Relaxed structures: Pa-3 FeS2(100) on F-43m BeSe(110)

2 cells of FeS2(100) on 3 of BeSe(110), with [010] along [001]; the film is strained by +1.5% and −4.3% in the plane and +0.7% along its normal. The learned potential PET-MAD placed the film on the substrate, for up to three pairs of terminations. DFT then relaxed up to 6 Å on each side of the interface, with the rest of the substrate held and the rest of the film rigid, and the same atoms of each slab alone.

The interface (30 Be, 36 Fe, 72 S and 30 Se atoms), relaxed in r2SCAN+rVV10:
168
Lattice="0 5.1555 0 -10.9365 0 0 0 0 56" pbc="T T F"
Se -10.934 1.208 7.373
Se -7.289 1.208 7.373
Se -3.643 1.208 7.373
Be -9.112 2.209 7.92
Be -5.466 2.209 7.92
Be -1.821 2.209 7.92
Be -10.934 0.011 9.251
Be -7.288 0.011 9.251
Be -3.643 0.011 9.251
Se -9.112 3.871 9.313
Se -5.467 3.871 9.313
Se -1.821 3.871 9.313
Se -7.29 1.28 11.12
Se -3.645 1.28 11.12
Se 0.001 1.28 11.12
Be -9.112 2.573 11.142
Be -5.467 2.573 11.142
Be -1.821 2.573 11.142
Be -7.291 0 12.941
Be -3.646 0 12.941
Be 0 0 12.941
Se -9.114 3.867 12.941
Se -5.468 3.867 12.941
Se -1.823 3.867 12.941
Se -7.291 1.289 14.764
Se -3.646 1.289 14.764
Se 0 1.289 14.764
Be -9.114 2.578 14.764
Be -5.468 2.578 14.764
Be -1.823 2.578 14.764
Be -7.291 0 16.587
Be -3.646 0 16.587
Be 0 0 16.587
Se -9.114 3.867 16.587
Se -5.468 3.867 16.587
Se -1.823 3.867 16.587
Se -7.291 1.289 18.41
Se -3.646 1.289 18.41
Se 0 1.289 18.41
Be -9.114 2.578 18.41
Be -5.468 2.578 18.41
Be -1.823 2.578 18.41
Be -7.26 0.012 20.246
Se -9.095 3.864 20.212
Se -1.818 3.873 20.198
Be -10.923 5.118 20.172
Be -3.655 0.026 20.258
Se -5.457 3.87 20.265
Se -10.905 1.212 21.998
Be -9.095 2.505 21.972
Be -1.776 2.533 21.962
Se -7.276 1.327 22.064
Se -3.624 1.371 22.077
Be -5.467 2.687 22.194
Be -10.881 4.762 23.463
Be -3.461 0.01 23.81
Se -9.062 3.633 23.843
Se -1.797 3.726 23.793
Be -7.462 5.134 23.813
Se -5.451 4.218 23.905
S -8.054 0.641 25.767
S -2.747 0.59 25.814
S -10.915 1.854 25.758
S -5.395 1.867 25.832
Fe -8.894 2.544 26.366
Fe -3.403 2.513 26.511
Fe -6.103 5.083 26.472
Fe -0.687 5.085 26.455
S -6.748 3.095 26.945
S -9.504 4.509 26.938
S -1.288 3.081 26.988
S -4.035 4.492 27.018
S -9.45 1.932 28.419
S -6.72 0.523 28.458
S -1.255 0.522 28.457
S -3.997 1.926 28.478
Fe -8.82 5.096 29.046
Fe -6.092 2.51 29.085
Fe -0.613 2.507 29.07
Fe -3.35 5.095 29.08
S -8.181 3.103 29.688
S -2.706 3.104 29.715
S -10.909 4.499 29.698
S -5.451 4.499 29.715
S -8.178 0.519 31.15
S -2.71 0.519 31.15
S -10.91 1.929 31.151
S -5.442 1.929 31.151
Fe -8.816 2.513 31.777
Fe -3.347 2.513 31.777
Fe -6.08 5.093 31.777
Fe -0.612 5.093 31.777
S -6.722 3.101 32.405
S -1.253 3.101 32.405
S -9.453 4.507 32.404
S -3.985 4.507 32.404
S -6.721 0.523 33.865
S -1.253 0.523 33.865
S -9.453 1.93 33.862
S -3.985 1.93 33.862
Fe -6.082 2.515 34.492
Fe -0.614 2.515 34.492
Fe -8.815 5.09 34.49
Fe -3.347 5.09 34.49
S -8.178 3.097 35.118
S -2.71 3.097 35.118
S -10.91 4.506 35.117
S -5.441 4.506 35.117
S -8.178 0.519 36.575
S -2.71 0.519 36.575
S -10.91 1.929 36.576
S -5.442 1.929 36.576
Fe -8.816 2.513 37.202
Fe -3.347 2.513 37.202
Fe -6.08 5.093 37.202
Fe -0.612 5.093 37.202
S -6.722 3.101 37.83
S -1.253 3.101 37.83
S -9.453 4.507 37.829
S -3.985 4.507 37.829
S -6.721 0.523 39.29
S -1.253 0.523 39.29
S -9.453 1.93 39.287
S -3.985 1.93 39.287
Fe -6.082 2.515 39.917
Fe -0.614 2.515 39.917
Fe -8.815 5.09 39.915
Fe -3.347 5.09 39.915
S -8.178 3.097 40.543
S -2.71 3.097 40.543
S -10.91 4.506 40.541
S -5.441 4.506 40.541
S -8.178 0.519 42
S -2.71 0.519 42
S -10.91 1.929 42.001
S -5.442 1.929 42.001
Fe -8.816 2.513 42.627
Fe -3.347 2.513 42.627
Fe -6.08 5.093 42.627
Fe -0.612 5.093 42.627
S -6.722 3.101 43.255
S -1.253 3.101 43.255
S -9.453 4.507 43.254
S -3.985 4.507 43.254
S -6.727 0.526 44.698
S -1.258 0.526 44.698
S -9.462 1.923 44.697
S -3.994 1.923 44.697
Fe -6.084 2.523 45.321
Fe -0.616 2.523 45.321
Fe -8.818 5.082 45.32
Fe -3.349 5.082 45.32
S -8.168 3.098 45.948
S -2.7 3.098 45.948
S -10.901 4.506 45.946
S -5.433 4.506 45.946
S -8.129 0.529 47.464
S -2.661 0.529 47.464
S -10.863 1.92 47.463
S -5.394 1.92 47.463
Fe -8.737 2.552 47.908
Fe -3.269 2.552 47.908
Fe -6.002 5.052 47.907
Fe -0.534 5.052 47.907
S -6.722 3.095 48.655
S -1.253 3.095 48.655
S -9.456 4.509 48.657
S -3.988 4.509 48.657

The strained slab of Pa-3 FeS2(100) alone (36 Fe and 72 S atoms), relaxed in r2SCAN+rVV10:
108
Lattice="0 5.1555 0 -10.9365 0 0 0 0 36" pbc="T T F"
S -8.11 0.527 6.531
S -2.641 0.527 6.531
S -10.844 1.947 6.531
S -5.376 1.947 6.531
Fe -8.852 2.494 7.273
Fe -3.384 2.494 7.273
Fe -6.118 5.135 7.273
Fe -0.65 5.135 7.273
S -6.714 3.113 7.751
S -1.246 3.113 7.751
S -9.449 4.516 7.751
S -3.98 4.516 7.751
S -6.696 0.539 9.249
S -1.228 0.539 9.249
S -9.43 1.934 9.249
S -3.962 1.934 9.249
Fe -6.048 2.523 9.87
Fe -0.58 2.523 9.87
Fe -8.783 5.106 9.87
Fe -3.315 5.106 9.869
S -8.144 3.116 10.502
S -2.675 3.116 10.502
S -10.878 4.513 10.502
S -5.41 4.513 10.502
S -8.144 0.532 11.948
S -2.676 0.532 11.948
S -10.876 1.942 11.949
S -5.408 1.942 11.949
Fe -8.781 2.525 12.574
Fe -3.313 2.525 12.574
Fe -6.046 5.106 12.574
Fe -0.578 5.106 12.574
S -6.688 3.114 13.202
S -1.219 3.114 13.202
S -9.419 4.519 13.202
S -3.951 4.519 13.202
S -6.687 0.536 14.662
S -1.218 0.536 14.662
S -9.419 1.943 14.659
S -3.95 1.943 14.659
Fe -6.048 2.528 15.289
Fe -0.58 2.528 15.289
Fe -8.781 5.103 15.287
Fe -3.312 5.103 15.287
S -8.144 3.11 15.915
S -2.676 3.11 15.915
S -10.876 4.519 15.914
S -5.407 4.519 15.914
S -8.144 0.532 17.373
S -2.676 0.532 17.373
S -10.876 1.942 17.373
S -5.408 1.942 17.373
Fe -8.781 2.525 17.999
Fe -3.313 2.525 17.999
Fe -6.046 5.106 17.999
Fe -0.578 5.106 17.999
S -6.688 3.114 18.627
S -1.219 3.114 18.627
S -9.419 4.519 18.627
S -3.951 4.519 18.627
S -6.687 0.536 20.087
S -1.218 0.536 20.087
S -9.419 1.943 20.084
S -3.95 1.943 20.084
Fe -6.048 2.528 20.714
Fe -0.58 2.528 20.714
Fe -8.781 5.103 20.712
Fe -3.312 5.103 20.712
S -8.144 3.11 21.34
S -2.676 3.11 21.34
S -10.876 4.519 21.339
S -5.407 4.519 21.339
S -8.144 0.532 22.798
S -2.676 0.532 22.798
S -10.876 1.942 22.799
S -5.408 1.942 22.799
Fe -8.781 2.525 23.424
Fe -3.313 2.525 23.424
Fe -6.046 5.106 23.424
Fe -0.578 5.106 23.424
S -6.688 3.114 24.052
S -1.219 3.114 24.052
S -9.419 4.519 24.052
S -3.951 4.519 24.052
S -6.693 0.539 25.496
S -1.224 0.539 25.496
S -9.428 1.936 25.494
S -3.96 1.936 25.494
Fe -6.05 2.536 26.118
Fe -0.582 2.536 26.118
Fe -8.783 5.095 26.118
Fe -3.315 5.095 26.118
S -8.134 3.111 26.745
S -2.666 3.111 26.745
S -10.867 4.519 26.744
S -5.399 4.519 26.744
S -8.095 0.541 28.261
S -2.627 0.541 28.261
S -10.828 1.932 28.26
S -5.36 1.932 28.26
Fe -8.703 2.565 28.705
Fe -3.235 2.565 28.705
Fe -5.968 5.065 28.704
Fe -0.5 5.065 28.704
S -6.688 3.108 29.453
S -1.219 3.108 29.453
S -9.422 4.522 29.454
S -3.954 4.522 29.454
